Relaxed crystal structures

Nb2CSb (R3m), relaxed in rev-vdW-DF2:
{"group": "R3m", "cell": {"a": 3.318, "c": 19.908}, "sites": [["C", "3a", 0, 0, 0], ["Nb", "3a", 0, 0, 0.3914], ["Nb", "3a", 0, 0, 0.6109], ["Sb", "3a", 0, 0, 0.1673]]}

NaSbN2 (R3m), relaxed in rev-vdW-DF2:
{"group": "R3m", "cell": {"a": 3.185, "c": 17.783}, "sites": [["Sb", "3a", 0, 0, 0], ["N", "3a", 0, 0, 0.3981], ["N", "3a", 0, 0, 0.6019], ["Na", "3a", 0, 0, 0.1705]]}

Ca2SbI (R3m), relaxed in rev-vdW-DF2:
{"group": "R3m", "cell": {"a": 4.526, "c": 23.529}, "sites": [["Sb", "3a", 0, 0, 0], ["Ca", "3a", 0, 0, 0.4015], ["Ca", "3a", 0, 0, 0.599], ["I", "3a", 0, 0, 0.1734]]}

SrCaSbI (R3m), relaxed in rev-vdW-DF2:
{"group": "R3m", "cell": {"a": 4.703, "c": 22.848}, "sites": [["Sb", "3a", 0, 0, 0], ["Ca", "3a", 0, 0, 0.2691], ["Sr", "3a", 0, 0, 0.7428], ["I", "3a", 0, 0, 0.5075]]}

BaCaSbI (R3m), relaxed in rev-vdW-DF2:
{"group": "R3m", "cell": {"a": 4.808, "c": 23.51}, "sites": [["Sb", "3a", 0, 0, 0], ["Ca", "3a", 0, 0, 0.2725], ["Ba", "3a", 0, 0, 0.7479], ["I", "3a", 0, 0, 0.5157]]}

CaYSbS (R3m), relaxed in rev-vdW-DF2:
{"group": "R3m", "cell": {"a": 4.192, "c": 20.726}, "sites": [["Sb", "3a", 0, 0, 0], ["Ca", "3a", 0, 0, 0.2421], ["Y", "3a", 0, 0, 0.7525], ["S", "3a", 0, 0, 0.4947]]}

LuYSbS (R3m), relaxed in rev-vdW-DF2:
{"group": "R3m", "cell": {"a": 4.072, "c": 20.106}, "sites": [["Sb", "3a", 0, 0, 0], ["Lu", "3a", 0, 0, 0.2435], ["Y", "3a", 0, 0, 0.7606], ["S", "3a", 0, 0, 0.5046]]}

SrCaSbBr (R3m), relaxed in rev-vdW-DF2:
{"group": "R3m", "cell": {"a": 4.652, "c": 21.507}, "sites": [["Sb", "3a", 0, 0, 0], ["Ca", "3a", 0, 0, 0.2646], ["Sr", "3a", 0, 0, 0.7489], ["Br", "3a", 0, 0, 0.5067]]}

LaYSbS (R3m), relaxed in r2SCAN:
{"group": "R3m", "cell": {"a": 4.278, "c": 20.989}, "sites": [["Sb", "3a", 0, 0, 0], ["La", "3a", 0, 0, 0.2384], ["Y", "3a", 0, 0, 0.7519], ["S", "3a", 0, 0, 0.4895]]}

LaThSbS (R3m), relaxed in r2SCAN:
{"group": "R3m", "cell": {"a": 4.324, "c": 21.383}, "sites": [["Sb", "3a", 0, 0, 0], ["La", "3a", 0, 0, 0.2366], ["Th", "3a", 0, 0, 0.7581], ["S", "3a", 0, 0, 0.4945]]}

NdThSbS (R3m), relaxed in r2SCAN:
{"group": "R3m", "cell": {"a": 4.277, "c": 21.137}, "sites": [["Sb", "3a", 0, 0, 0], ["Nd", "3a", 0, 0, 0.2381], ["Th", "3a", 0, 0, 0.7602], ["S", "3a", 0, 0, 0.4988]]}

LaTbSbS (R3m), relaxed in rev-vdW-DF2:
{"group": "R3m", "cell": {"a": 4.251, "c": 20.881}, "sites": [["Sb", "3a", 0, 0, 0], ["La", "3a", 0, 0, 0.2379], ["Tb", "3a", 0, 0, 0.753], ["S", "3a", 0, 0, 0.4901]]}

YScSbSe (R3m), relaxed in r2SCAN:
{"group": "R3m", "cell": {"a": 4.129, "c": 20.214}, "sites": [["Sb", "3a", 0, 0, 0], ["Sc", "3a", 0, 0, 0.2518], ["Y", "3a", 0, 0, 0.759], ["Se", "3a", 0, 0, 0.5095]]}

BaSrSbI (R3m), relaxed in r2SCAN:
{"group": "R3m", "cell": {"a": 4.971, "c": 24.304}, "sites": [["Sb", "3a", 0, 0, 0], ["Sr", "3a", 0, 0, 0.267], ["Ba", "3a", 0, 0, 0.7424], ["I", "3a", 0, 0, 0.508]]}

LaThSbS (R3m), relaxed in rev-vdW-DF2:
{"group": "R3m", "cell": {"a": 4.292, "c": 21.299}, "sites": [["Sb", "3a", 0, 0, 0], ["La", "3a", 0, 0, 0.2369], ["Th", "3a", 0, 0, 0.7586], ["S", "3a", 0, 0, 0.4954]]}
